Relaxed point defects in ScSiSe3 (P-31m)

Each is one defect in a periodic cell, named by the atoms that it adds and removes. Nearby atoms may have rearranged, and its site needn't be the most stable one. Unless it was free, the lattice is the bulk crystal's, which may come from another functional.

One Sc vacancy (Sc11Se36Si12, charge -3), relaxed in r2SCAN+rVV10:
59
Lattice="9.7324 5.619 0 0 11.238 0 0 0 13.3755" pbc="T T T"
Sc 0.022 7.292 0
Si 3.25 5.566 1.117
Si 9.678 5.659 1.125
Si 6.547 11.276 1.119
Se 5.481 5.675 1.646
Se 8.666 14.898 1.633
Se 2.167 7.513 1.713
Se 5.404 9.358 1.693
Se 2.176 11.241 1.71
Se 5.32 13.149 1.653
Se 2.2 3.733 1.809
Se 8.621 7.478 1.839
Se 8.651 11.282 1.825
Se 1.092 9.328 4.947
Se 1.103 1.906 4.99
Se 4.356 3.704 4.974
Se 1.036 5.617 4.968
Se 7.518 5.606 4.979
Se 4.345 7.515 4.977
Se 7.588 9.323 4.963
Se 4.291 11.238 4.954
Se 7.585 13.153 5.001
Si 3.239 5.606 5.563
Si 6.49 11.23 5.565
Si 9.727 16.852 5.562
Sc 6.471 3.751 6.704
Sc 0.017 7.491 6.685
Sc 6.503 7.485 6.686
Sc 3.227 9.372 6.667
Sc 9.714 9.371 6.686
Sc 3.264 13.103 6.686
Si 0.006 0.013 7.806
Si 3.242 5.629 7.807
Si 6.492 11.242 7.809
Se 2.145 3.711 8.38
Se 5.442 5.629 8.416
Se 2.146 7.544 8.397
Se 8.629 7.533 8.408
Se 5.376 9.331 8.372
Se 2.212 11.236 8.392
Se 8.695 11.246 8.403
Se 5.387 13.143 8.424
Se 8.639 14.957 8.394
Se 1.085 5.653 11.536
Se 7.543 9.342 11.542
Se 1.116 1.845 11.551
Se 4.337 3.734 11.65
Se 7.559 5.609 11.66
Se 4.41 7.528 11.736
Se 1.071 9.271 11.715
Se 4.255 11.294 11.714
Se 7.579 13.117 11.673
Si 3.192 5.648 12.241
Si 6.49 11.167 12.245
Si 0.054 11.26 12.25
Sc 3.089 1.969 13.368
Sc 6.473 3.745 13.373
Sc 6.676 7.583 13.371
Sc 3.232 9.379 13.369

One Sc vacancy (Sc11Se36Si12, charge -1, atomic moments summing to 1.2 μB), relaxed in r2SCAN+rVV10:
59
Lattice="9.7324 5.619 0 0 11.238 0 0 0 13.3755" pbc="T T T"
Sc 0.009 7.37 0.012
Sc 3.231 9.374 0.044
Si 3.222 5.566 1.135
Si 9.713 5.677 1.134
Si 6.56 11.264 1.139
Se 5.462 5.651 1.64
Se 5.369 13.156 1.639
Se 8.648 14.943 1.625
Se 2.151 7.504 1.728
Se 5.419 9.358 1.71
Se 2.186 11.258 1.741
Se 2.224 3.689 1.821
Se 8.584 7.491 1.825
Se 8.684 11.293 1.809
Se 1.092 9.323 4.948
Se 1.101 1.901 4.99
Se 4.354 3.703 4.966
Se 1.038 5.614 4.969
Se 7.519 5.604 4.972
Se 4.345 7.516 4.97
Se 7.583 9.326 4.964
Se 4.281 11.236 4.952
Se 7.582 13.148 4.989
Si 3.242 5.607 5.561
Si 6.481 11.233 5.563
Si 9.725 16.846 5.563
Sc 6.467 3.747 6.703
Sc 0.012 7.484 6.685
Sc 6.499 7.486 6.684
Sc 3.227 9.369 6.666
Sc 9.713 9.369 6.685
Sc 3.262 13.104 6.686
Si 0.004 0.002 7.807
Si 3.245 5.63 7.805
Si 6.484 11.244 7.807
Se 2.144 3.715 8.38
Se 5.445 5.628 8.416
Se 2.145 7.539 8.407
Se 8.628 7.526 8.403
Se 5.374 9.333 8.381
Se 2.211 11.232 8.394
Se 8.689 11.242 8.399
Se 5.382 13.144 8.427
Se 8.633 14.949 8.396
Se 1.051 5.681 11.545
Se 1.171 1.854 11.555
Se 4.326 3.722 11.625
Se 7.562 5.633 11.646
Se 7.55 9.321 11.558
Se 4.363 7.52 11.739
Se 1.089 9.306 11.723
Se 4.275 11.259 11.735
Se 7.59 13.113 11.653
Si 0.046 0.051 12.233
Si 3.188 5.612 12.233
Si 6.51 11.176 12.227
Sc 6.475 3.757 13.321
Sc 3.151 1.936 13.373
Sc 6.605 7.56 13.357

One Sc vacancy (Sc11Se36Si12, charge -2, atomic moments summing to 0.6 μB), relaxed in r2SCAN+rVV10:
59
Lattice="9.7324 5.619 0 0 11.238 0 0 0 13.3755" pbc="T T T"
Sc 0.004 7.33 0.007
Sc 3.24 9.377 0.026
Si 3.226 5.569 1.119
Si 9.693 5.657 1.142
Si 6.567 11.274 1.124
Se 5.464 5.66 1.637
Se 8.658 14.902 1.618
Se 2.158 7.51 1.718
Se 5.414 9.361 1.704
Se 2.18 11.25 1.728
Se 5.346 13.153 1.651
Se 2.207 3.707 1.801
Se 8.683 11.277 1.814
Se 8.579 7.445 1.863
Se 1.091 9.328 4.945
Se 1.101 1.903 4.993
Se 4.355 3.703 4.971
Se 1.038 5.616 4.97
Se 7.515 5.6 4.987
Se 4.347 7.516 4.973
Se 7.584 9.325 4.965
Se 4.286 11.241 4.951
Se 7.583 13.155 4.999
Si 3.242 5.607 5.562
Si 6.486 11.235 5.562
Si 9.724 16.848 5.565
Sc 6.468 3.747 6.709
Sc 0.015 7.489 6.682
Sc 6.501 7.486 6.687
Sc 3.228 9.374 6.659
Sc 9.711 9.371 6.684
Sc 3.261 13.105 6.687
Si 0.006 0.006 7.808
Si 3.243 5.632 7.804
Si 6.487 11.242 7.805
Se 2.142 3.715 8.377
Se 5.441 5.629 8.416
Se 2.149 7.55 8.386
Se 8.629 7.529 8.403
Se 5.373 9.332 8.372
Se 2.213 11.234 8.394
Se 8.692 11.245 8.397
Se 5.382 13.141 8.425
Se 8.637 14.952 8.397
Se 1.091 5.727 11.501
Se 1.123 1.868 11.568
Se 4.327 3.73 11.633
Se 7.561 9.324 11.559
Se 7.557 5.618 11.66
Se 4.405 7.531 11.747
Se 1.074 9.293 11.731
Se 4.271 11.262 11.722
Se 7.581 13.114 11.659
Si 0.043 0.047 12.244
Si 3.195 5.638 12.226
Si 6.505 11.163 12.252
Sc 6.471 3.738 13.343
Sc 3.135 1.939 13.364
Sc 6.633 7.574 13.367

One Si vacancy (Sc12Se36Si11, charge -2), relaxed in r2SCAN+rVV10:
59
Lattice="9.7324 5.619 0 0 11.238 0 0 0 13.3755" pbc="T T T"
Sc 6.507 3.769 0
Si 9.729 5.62 -0.001
Sc 0.013 7.527 0.002
Sc 3.192 9.389 -0.001
Si 3.243 5.623 1.133
Si 6.486 11.24 1.115
Se 8.734 7.358 1.458
Se 2.008 11.245 1.454
Se 8.713 15.097 1.452
Se 2.146 3.724 1.737
Se 5.434 5.623 1.748
Se 5.39 9.334 1.71
Se 8.682 11.233 1.726
Se 5.385 13.14 1.732
Se 2.148 7.521 1.752
Se 1.099 9.327 4.95
Se 1.099 1.902 4.977
Se 4.345 3.707 4.973
Se 1.039 5.614 4.98
Se 7.529 5.613 4.956
Se 4.344 7.523 4.998
Se 7.591 9.319 4.952
Se 4.276 11.232 4.96
Se 7.591 13.146 4.981
Si 6.485 11.228 5.55
Si 3.241 5.611 5.58
Si 9.729 16.849 5.562
Sc 6.479 3.756 6.687
Sc 0.017 7.496 6.687
Sc 6.514 7.482 6.687
Sc 3.219 9.375 6.687
Sc 9.714 9.36 6.687
Sc 3.253 13.102 6.687
Si 0.002 0.008 7.812
Si 3.248 5.628 7.824
Si 6.49 11.246 7.794
Se 2.141 3.712 8.393
Se 5.456 5.625 8.415
Se 2.141 7.537 8.421
Se 8.633 7.53 8.424
Se 5.388 9.334 8.375
Se 2.203 11.244 8.417
Se 8.692 11.242 8.393
Se 5.387 13.15 8.401
Se 8.632 14.955 8.397
Se 4.343 3.715 11.64
Se 1.044 5.618 11.646
Se 7.58 9.334 11.619
Se 4.293 11.231 11.624
Se 7.581 13.13 11.634
Se 4.34 7.519 11.662
Se 1.016 1.759 11.922
Se 7.718 5.609 11.915
Se 0.997 9.496 11.917
Si 6.484 11.231 12.238
Si 3.241 5.615 12.256
Sc 6.537 7.464 13.372
Sc 9.714 9.327 13.37
Sc 3.222 13.085 13.371

One Si vacancy (Sc12Se36Si11, charge -1, atomic moments summing to 0.7 μB), relaxed in r2SCAN+rVV10:
59
Lattice="9.7324 5.619 0 0 11.238 0 0 0 13.3755" pbc="T T T"
Sc 6.505 3.766 0.015
Si 9.73 5.618 0.001
Sc 0.01 7.518 0.019
Sc 3.23 9.364 0.001
Si 3.242 5.619 1.134
Si 6.491 11.248 1.112
Se 8.723 7.333 1.443
Se 1.996 11.22 1.447
Se 8.694 15.059 1.495
Se 2.139 3.706 1.726
Se 5.438 5.62 1.749
Se 5.391 9.337 1.721
Se 8.687 11.217 1.739
Se 5.37 13.136 1.742
Se 2.145 7.518 1.755
Se 1.1 9.326 4.949
Se 1.099 1.902 4.976
Se 4.344 3.707 4.971
Se 1.039 5.614 4.978
Se 7.529 5.614 4.956
Se 4.344 7.523 4.995
Se 7.591 9.319 4.951
Se 4.276 11.232 4.959
Se 7.59 13.145 4.977
Si 3.242 5.611 5.578
Si 6.485 11.228 5.551
Si 9.729 16.848 5.562
Sc 6.479 3.756 6.686
Sc 0.016 7.496 6.686
Sc 6.512 7.483 6.687
Sc 3.219 9.374 6.687
Sc 9.715 9.361 6.688
Sc 3.253 13.102 6.688
Si 0.002 0.009 7.811
Si 3.247 5.629 7.822
Si 6.49 11.246 7.795
Se 2.141 3.712 8.396
Se 5.456 5.625 8.415
Se 2.14 7.537 8.422
Se 8.632 7.53 8.424
Se 5.387 9.334 8.378
Se 2.203 11.243 8.418
Se 8.692 11.243 8.396
Se 5.388 13.15 8.402
Se 8.632 14.955 8.398
Se 4.359 3.718 11.63
Se 1.041 5.638 11.633
Se 7.582 9.336 11.618
Se 4.291 11.234 11.624
Se 7.589 13.149 11.645
Se 4.338 7.517 11.65
Se 1.034 1.796 11.878
Se 7.732 5.634 11.925
Se 1.006 9.521 11.929
Si 6.486 11.236 12.238
Si 3.237 5.606 12.259
Sc 6.497 7.488 13.371
Sc 9.718 9.338 13.353
Sc 3.224 13.089 13.357

One Se vacancy (Sc12Se35Si12, charge +2), loosely relaxed in r2SCAN+rVV10:
59
Lattice="9.7324 5.619 0 0 11.238 0 0 0 13.3755" pbc="T T T"
Sc 6.457 14.924 0.133
Sc 6.502 7.557 0.155
Si 8.988 5.614 0.851
Si 3.226 5.627 1.097
Si 6.415 11.253 1.127
Se 2.13 3.68 1.639
Se 2.13 7.569 1.673
Se 5.238 9.377 1.718
Se 8.636 11.238 1.734
Se 5.207 13.103 1.738
Se 5.402 5.628 1.764
Se 8.602 7.579 1.831
Se 8.576 14.88 1.801
Se 1.117 1.897 4.982
Se 4.351 3.705 4.963
Se 1.05 5.614 4.969
Se 7.535 5.613 4.973
Se 4.351 7.524 4.99
Se 1.115 9.33 4.959
Se 7.597 9.325 4.958
Se 4.287 11.23 4.963
Se 7.595 13.138 4.987
Si 3.251 5.611 5.575
Si 0.007 11.23 5.576
Si 6.488 11.227 5.57
Sc 6.477 3.746 6.692
Sc 0.027 7.489 6.697
Sc 6.514 7.493 6.691
Sc 3.241 9.373 6.696
Sc 9.725 9.367 6.695
Sc 3.277 13.103 6.694
Si 0.006 0.007 7.82
Si 3.261 5.626 7.821
Si 6.504 11.244 7.816
Se 2.157 3.713 8.404
Se 5.469 5.626 8.416
Se 2.158 7.532 8.429
Se 8.636 7.528 8.441
Se 5.399 9.336 8.406
Se 2.211 11.244 8.419
Se 8.704 11.242 8.423
Se 5.4 13.148 8.428
Se 8.633 14.957 8.417
Se 4.48 3.772 11.55
Se 1.155 1.957 11.617
Se 1.057 5.603 11.631
Se 4.462 7.473 11.589
Se 1.162 9.253 11.575
Se 7.558 9.309 11.676
Se 4.241 11.229 11.655
Se 7.563 13.158 11.693
Se 7.737 5.598 12.019
Si 3.273 5.616 12.222
Si 0.403 11.211 12.301
Si 6.469 11.231 12.262
Sc 3.368 2.073 13.136
Sc 3.347 9.177 13.183
Sc 9.692 9.417 13.369
Sc 9.728 13.051 13.362

One Se vacancy (Sc12Se35Si12, charge +1, atomic moments summing to 0.6 μB), relaxed in r2SCAN+rVV10:
59
Lattice="9.7324 5.619 0 0 11.238 0 0 0 13.3755" pbc="T T T"
Sc 6.489 7.547 0.136
Sc 6.47 14.937 0.113
Si 8.956 5.615 0.828
Si 3.233 5.629 1.119
Si 6.417 11.251 1.126
Se 2.122 3.687 1.646
Se 2.127 7.568 1.675
Se 5.248 9.368 1.725
Se 8.642 11.24 1.722
Se 5.224 13.117 1.731
Se 5.412 5.622 1.757
Se 8.608 7.579 1.823
Se 8.583 14.881 1.803
Se 1.117 1.896 4.985
Se 4.352 3.705 4.967
Se 1.048 5.613 4.973
Se 7.535 5.613 4.978
Se 4.354 7.524 4.994
Se 1.114 9.332 4.96
Se 7.598 9.325 4.966
Se 4.287 11.231 4.973
Se 7.598 13.139 4.993
Si 3.252 5.611 5.572
Si 0.006 11.23 5.577
Si 6.491 11.229 5.572
Sc 6.479 3.746 6.691
Sc 0.03 7.49 6.695
Sc 6.515 7.491 6.692
Sc 3.24 9.37 6.696
Sc 9.727 9.365 6.695
Sc 3.275 13.105 6.695
Si 0.009 0.008 7.82
Si 3.263 5.625 7.816
Si 6.504 11.243 7.816
Se 2.157 3.713 8.397
Se 5.471 5.624 8.408
Se 2.158 7.529 8.42
Se 8.638 7.529 8.437
Se 5.397 9.335 8.4
Se 2.214 11.243 8.416
Se 8.707 11.242 8.415
Se 5.4 13.146 8.422
Se 8.636 14.957 8.411
Se 1.159 1.959 11.627
Se 4.464 3.776 11.559
Se 1.051 5.603 11.627
Se 4.455 7.465 11.57
Se 1.162 9.246 11.584
Se 7.562 9.305 11.684
Se 4.231 11.231 11.693
Se 7.57 13.162 11.69
Se 7.746 5.605 11.991
Si 3.26 5.623 12.239
Si 0.401 11.209 12.293
Si 6.472 11.232 12.254
Sc 3.361 2.077 13.171
Sc 3.354 9.166 13.198
Sc 9.678 9.405 13.373
Sc 9.721 13.063 13.364

One interstitial Sc atom (Sc13Se36Si12, charge +2, atomic moments summing to 0.6 μB), relaxed in r2SCAN+rVV10:
61
Lattice="9.7324 5.619 0 0 11.238 0 0 0 13.3755" pbc="T T T"
Sc 0.007 7.482 0.015
Sc 6.507 7.48 0.008
Si 3.322 5.679 1.132
Si 6.503 11.152 1.137
Si 9.648 5.65 1.156
Se 2.162 3.714 1.653
Se 2.146 7.527 1.748
Se 5.358 9.299 1.744
Se 8.691 11.229 1.748
Se 2.194 11.266 1.682
Se 5.393 13.132 1.682
Se 8.618 14.942 1.729
Se 5.495 5.607 1.758
Se 8.615 7.568 1.761
Sc 3.238 1.884 3.344
Se 1.005 5.605 4.92
Se 7.516 5.607 4.939
Se 1.137 9.291 4.925
Se 7.591 9.334 4.932
Se 7.606 13.188 4.937
Se 1.124 1.887 5.027
Se 4.343 3.727 4.996
Se 4.342 7.532 4.957
Se 4.298 11.256 5.015
Si 3.176 5.673 5.547
Si 6.574 11.271 5.549
Si 9.714 16.761 5.526
Sc 0.019 7.498 6.673
Sc 6.506 7.481 6.669
Sc 3.201 9.319 6.726
Sc 9.688 9.424 6.71
Sc 6.531 14.992 6.716
Sc 3.266 13.121 6.882
Si 0.011 0.01 7.779
Si 3.247 5.627 7.798
Si 6.49 11.25 7.8
Se 2.115 3.747 8.427
Se 5.444 5.626 8.389
Se 2.134 7.521 8.426
Se 8.642 7.535 8.371
Se 5.389 9.337 8.358
Se 2.2 11.216 8.438
Se 8.694 11.262 8.407
Se 5.431 13.164 8.447
Se 8.652 14.956 8.396
Se 1.069 1.91 11.635
Se 4.37 3.73 11.615
Se 7.532 5.622 11.645
Se 7.569 9.314 11.636
Se 4.292 11.183 11.615
Se 1.033 5.603 11.682
Se 4.351 7.509 11.667
Se 1.099 9.327 11.687
Se 7.584 13.128 11.685
Si 3.237 5.603 12.257
Si 6.483 11.223 12.262
Si 9.731 16.852 12.276
Sc 3.269 13.098 13.178
Sc 6.505 3.784 13.339
Sc 3.255 9.313 13.348
Sc 9.655 9.36 13.342

One interstitial Si atom (Sc12Se36Si13, charge +4), relaxed in r2SCAN+rVV10:
61
Lattice="9.7324 5.619 0 0 11.238 0 0 0 13.3755" pbc="T T T"
Sc 6.519 3.801 0.032
Sc 9.626 9.369 0.041
Sc 0.021 7.481 0.081
Sc 6.5 7.471 0.092
Sc 3.261 9.288 0.057
Si 3.354 5.641 1.238
Si 9.659 5.699 1.236
Si 6.459 11.132 1.24
Se 2.248 3.605 1.765
Se 5.522 5.582 1.849
Se 2.149 7.489 1.818
Se 5.339 9.27 1.837
Se 8.658 11.247 1.814
Se 2.227 11.364 1.791
Se 5.249 13.092 1.788
Se 8.654 14.968 1.786
Se 8.611 7.595 1.858
Si 3.23 1.878 3.341
Se 0.972 5.607 4.831
Se 1.17 9.283 4.831
Se 7.613 13.219 4.846
Se 1.243 1.868 4.915
Se 4.252 3.63 4.888
Se 7.565 5.632 4.873
Se 4.337 7.497 4.894
Se 7.565 9.353 4.863
Se 4.26 11.385 4.901
Si 3.139 5.641 5.449
Si 0.036 11.131 5.446
Si 6.567 11.316 5.443
Sc 0.019 7.502 6.592
Sc 6.508 7.489 6.601
Sc 9.67 9.451 6.637
Sc 6.555 15.003 6.629
Sc 3.207 9.304 6.653
Sc 3.264 13.115 6.921
Si 0.036 0.049 7.707
Si 3.252 5.594 7.709
Si 6.456 11.27 7.705
Se 5.449 5.612 8.295
Se 2.143 7.506 8.323
Se 8.65 7.556 8.302
Se 5.382 9.351 8.283
Se 8.666 11.276 8.313
Se 8.665 14.985 8.289
Se 2.088 3.756 8.39
Se 2.206 11.188 8.406
Se 5.46 13.196 8.409
Se 4.399 3.732 11.647
Se 1.041 1.927 11.667
Se 7.558 5.621 11.745
Se 7.548 9.328 11.739
Se 4.285 11.145 11.656
Se 1.034 5.583 11.762
Se 4.339 7.477 11.771
Se 1.116 9.325 11.756
Se 7.577 13.137 11.776
Si 3.229 5.56 12.354
Si 0.037 11.236 12.35
Si 6.453 11.246 12.353
Sc 3.257 13.095 13.136

One interstitial Si atom (Sc12Se36Si13, charge -2), relaxed in r2SCAN+rVV10:
61
Lattice="9.7324 5.619 0 0 11.238 0 0 0 13.3755" pbc="T T T"
Sc 3.21 13.044 0.022
Sc 6.643 7.187 0.116
Sc 3.201 9.282 0.068
Si 8.494 5.284 1.128
Si 3.17 5.572 1.136
Si 6.44 11.143 1.1
Se 8.405 14.277 1.629
Se 2.078 3.67 1.692
Se 2.049 7.474 1.699
Se 5.394 9.214 1.709
Se 8.662 11.153 1.655
Se 5.299 13.029 1.692
Se 5.354 5.493 1.752
Se 2.322 11.243 1.826
Se 8.719 7.906 1.895
Si 0.213 0.39 2.647
Se 4.431 3.802 4.937
Se 1.117 5.718 4.935
Se 7.46 5.683 4.934
Se 4.415 7.604 4.943
Se 1.224 9.294 4.932
Si 0.091 0.122 5.032
Se 7.675 9.43 4.959
Se 4.371 11.329 4.951
Se 7.657 13.211 4.966
Se 1.311 2.194 5.074
Si 3.316 5.697 5.537
Si 6.558 11.314 5.564
Sc 6.549 3.842 6.65
Sc 6.578 7.571 6.63
Sc 3.302 9.455 6.63
Sc 3.367 1.983 6.693
Sc 0.089 3.875 6.687
Sc 0.096 7.574 6.65
Si 0.091 0.123 7.37
Si 3.317 5.72 7.786
Si 6.564 11.324 7.804
Se 8.745 7.572 8.238
Se 2.218 11.336 8.237
Se 8.755 15.114 8.189
Se 2.239 3.819 8.415
Se 5.517 5.719 8.373
Se 2.224 7.63 8.392
Se 5.456 9.409 8.365
Se 8.767 11.339 8.399
Se 5.482 13.24 8.41
Se 7.47 5.484 11.429
Se 1.049 5.511 11.557
Se 7.509 13.006 11.562
Se 4.278 3.625 11.664
Se 7.549 9.187 11.669
Se 1.067 9.292 11.732
Se 4.216 11.138 11.682
Se 0.993 1.702 11.832
Se 4.369 7.451 11.756
Si 6.444 11.109 12.229
Si 3.224 5.555 12.265
Si 9.538 16.693 12.45
Sc 9.694 12.964 13.229
Sc 9.694 9.34 13.313
Sc 6.452 14.924 13.353

One interstitial Si atom (Sc12Se36Si13, charge +3, atomic moments summing to 0.6 μB), relaxed in r2SCAN+rVV10:
61
Lattice="9.7324 5.619 0 0 11.238 0 0 0 13.3755" pbc="T T T"
Sc 0.017 7.482 0.021
Sc 6.502 7.475 0.022
Si 3.325 5.655 1.158
Si 9.665 5.676 1.157
Si 6.478 11.159 1.158
Se 2.207 3.658 1.684
Se 2.209 11.31 1.712
Se 5.314 13.118 1.702
Se 8.642 14.962 1.73
Se 5.496 5.599 1.776
Se 2.148 7.514 1.756
Se 8.617 7.578 1.783
Se 5.356 9.292 1.758
Se 8.672 11.241 1.754
Si 3.223 1.878 3.322
Se 4.288 3.669 4.931
Se 0.993 5.603 4.866
Se 7.546 5.615 4.895
Se 4.336 7.51 4.916
Se 1.146 9.293 4.864
Se 7.579 9.343 4.884
Se 4.272 11.312 4.949
Se 7.603 13.191 4.889
Se 1.178 1.873 4.96
Si 3.164 5.644 5.492
Si 0.012 11.143 5.49
Si 6.552 11.283 5.488
Sc 0.02 7.493 6.62
Sc 6.508 7.487 6.618
Sc 3.204 9.312 6.675
Sc 9.684 9.426 6.656
Sc 6.536 14.996 6.66
Sc 3.267 13.108 6.886
Si 0.018 0.024 7.744
Si 3.252 5.61 7.747
Si 6.477 11.255 7.743
Se 5.452 5.62 8.331
Se 8.644 7.542 8.332
Se 5.386 9.341 8.314
Se 8.685 11.264 8.347
Se 8.652 14.962 8.333
Se 2.104 3.748 8.395
Se 2.135 7.511 8.366
Se 2.2 11.2 8.415
Se 5.445 13.174 8.423
Se 1.051 1.916 11.624
Se 4.383 3.731 11.602
Se 4.292 11.171 11.605
Se 1.038 5.598 11.69
Se 7.543 5.624 11.664
Se 4.346 7.497 11.692
Se 1.11 9.325 11.687
Se 7.566 9.318 11.663
Se 7.578 13.138 11.706
Si 3.235 5.586 12.279
Si 0.016 11.23 12.278
Si 6.471 11.233 12.278
Sc 3.259 13.098 13.133
Sc 6.512 3.798 13.352
Sc 3.258 9.311 13.366
Sc 9.651 9.37 13.359

One interstitial Si atom (Sc12Se36Si13, charge -1, atomic moments summing to 0.6 μB), loosely relaxed in r2SCAN+rVV10:
61
Lattice="9.7324 5.619 0 0 11.238 0 0 0 13.3755" pbc="T T T"
Sc 6.559 7.276 0.023
Sc 3.195 9.281 0.044
Si 8.717 5.325 1.095
Si 3.183 5.569 1.104
Si 6.424 11.142 1.089
Se 2.084 3.669 1.68
Se 5.39 5.504 1.694
Se 2.057 7.461 1.697
Se 5.374 9.21 1.689
Se 8.641 11.148 1.673
Se 5.294 13.039 1.666
Se 8.327 14.38 1.652
Se 2.412 11.25 1.829
Se 8.641 7.77 1.853
Si 0.342 0.335 2.727
Se 4.432 3.804 4.942
Se 1.117 5.714 4.945
Se 7.491 5.685 4.939
Se 4.415 7.604 4.951
Se 1.235 9.287 4.962
Se 7.676 9.419 4.958
Se 4.371 11.326 4.967
Se 7.659 13.211 4.98
Si 0.107 0.114 5.115
Se 1.304 2.188 5.09
Si 3.316 5.698 5.549
Si 6.564 11.309 5.569
Sc 6.572 7.572 6.642
Sc 3.374 1.988 6.713
Sc 6.548 3.839 6.661
Sc 0.082 3.88 6.709
Sc 0.095 7.563 6.677
Sc 3.318 9.448 6.662
Si 0.096 0.12 7.444
Si 3.323 5.723 7.797
Si 6.57 11.338 7.812
Se 8.748 15.106 8.223
Se 8.734 7.576 8.268
Se 2.233 11.334 8.274
Se 2.238 3.826 8.429
Se 5.525 5.714 8.384
Se 2.222 7.623 8.416
Se 5.475 9.419 8.382
Se 8.767 11.337 8.429
Se 5.485 13.249 8.432
Se 7.428 5.493 11.436
Se 7.512 13.003 11.548
Se 4.255 3.611 11.612
Se 1.015 5.523 11.577
Se 7.55 9.203 11.637
Se 4.327 7.447 11.705
Se 1.035 9.281 11.719
Se 4.208 11.139 11.657
Se 0.98 1.723 11.779
Si 3.205 5.537 12.235
Si 6.431 11.114 12.217
Si 9.531 16.715 12.342
Sc 9.689 9.33 13.314
Sc 9.665 12.972 13.266
Sc 6.413 14.875 13.294
Sc 3.204 13.044 13.371

One interstitial Se atom (Sc12Se37Si12, charge +2), relaxed in r2SCAN+rVV10:
61
Lattice="9.7324 5.619 0 0 11.238 0 0 0 13.3755" pbc="T T T"
Sc 6.492 7.532 0.003
Si 9.65 5.625 1.114
Si 3.347 5.707 1.062
Si 6.53 11.229 1.135
Se 8.58 14.904 1.63
Se 2.04 3.889 1.739
Se 5.505 5.628 1.708
Se 2.128 7.505 1.703
Se 8.649 7.572 1.717
Se 5.343 9.389 1.731
Se 8.741 11.218 1.683
Se 1.963 10.777 1.996
Se 5.838 13.321 1.95
Se 3.33 12.989 2.195
Se 1.097 1.867 5.008
Se 4.348 3.702 5.004
Se 1.032 5.605 4.997
Se 7.527 5.586 4.971
Se 4.342 7.513 4.99
Se 1.086 9.272 5.027
Se 7.597 9.306 4.959
Se 4.298 11.207 5
Se 7.619 13.122 5.039
Si 3.234 5.613 5.59
Si 6.51 11.208 5.59
Si 9.72 16.811 5.596
Sc 6.506 7.471 6.69
Sc 3.22 9.33 6.728
Sc 9.711 9.354 6.706
Sc 3.261 13.088 6.723
Sc 6.488 14.973 6.725
Sc 0.019 7.457 6.763
Si 3.251 5.614 7.834
Si 0.002 11.232 7.84
Si 6.491 11.218 7.837
Se 2.141 3.701 8.407
Se 5.457 5.615 8.424
Se 8.625 7.521 8.429
Se 5.385 9.31 8.413
Se 2.208 11.224 8.434
Se 8.69 11.206 8.449
Se 5.39 13.127 8.437
Se 8.631 14.944 8.44
Se 2.151 7.511 8.471
Se 1.01 1.928 11.548
Se 4.413 3.799 11.5
Se 1.049 5.606 11.602
Se 7.538 5.694 11.609
Se 4.352 7.57 11.643
Se 1.107 9.334 11.609
Se 7.511 9.371 11.614
Se 4.249 11.246 11.645
Se 7.578 13.163 11.604
Si 3.247 5.652 12.19
Si 0.005 11.223 12.234
Si 6.457 11.301 12.257
Sc 3.193 2.024 12.97
Sc 6.528 3.839 13.23
Sc 9.616 9.38 13.246
Sc 0.012 7.483 13.293
Sc 3.213 9.343 13.347

One interstitial Se atom (Sc12Se37Si12, charge +4), relaxed in r2SCAN+rVV10:
61
Lattice="9.7324 5.619 0 0 11.238 0 0 0 13.3755" pbc="T T T"
Sc 6.479 7.464 0.01
Sc 9.719 13.095 0.008
Si 3.324 5.684 1.136
Si 9.583 5.669 1.125
Si 6.475 11.113 1.123
Se 2.204 3.67 1.596
Se 2.143 11.292 1.637
Se 5.329 13.091 1.626
Se 2.126 7.515 1.743
Se 5.327 9.277 1.75
Se 8.661 11.217 1.732
Se 8.598 14.95 1.72
Se 5.485 5.577 1.755
Se 8.601 7.586 1.772
Se 3.178 1.847 3.308
Se 0.969 5.545 4.865
Se 7.519 5.557 4.9
Se 4.319 7.475 4.918
Se 1.147 9.226 4.861
Se 7.576 9.293 4.891
Se 7.584 13.157 4.891
Se 1.137 1.788 5.023
Se 4.265 3.653 4.981
Se 4.286 11.248 5.006
Si 3.128 5.63 5.503
Si 6.572 11.237 5.503
Si 9.707 16.658 5.497
Sc 0.001 7.443 6.617
Sc 6.492 7.444 6.626
Sc 3.19 9.244 6.71
Sc 9.658 9.399 6.688
Sc 6.541 14.952 6.698
Sc 3.253 13.055 6.925
Si 3.237 5.557 7.766
Si 0.01 11.228 7.759
Si 6.458 11.2 7.764
Se 5.437 5.58 8.342
Se 8.626 7.502 8.34
Se 5.374 9.284 8.336
Se 8.656 14.919 8.347
Se 2.086 3.702 8.413
Se 2.112 7.455 8.384
Se 2.183 11.142 8.434
Se 8.671 11.231 8.361
Se 5.438 13.123 8.44
Se 1.028 1.909 11.583
Se 4.36 3.726 11.561
Se 7.522 5.623 11.628
Se 7.531 9.295 11.623
Se 4.276 11.143 11.564
Se 1.007 5.603 11.66
Se 4.328 7.473 11.673
Se 1.092 9.315 11.679
Se 7.562 13.127 11.678
Si 3.199 5.564 12.246
Si 6.45 11.219 12.241
Si 9.728 16.847 12.244
Sc 3.248 13.077 13.067
Sc 6.5 3.799 13.295
Sc 3.254 9.283 13.329
Sc 9.611 9.365 13.299
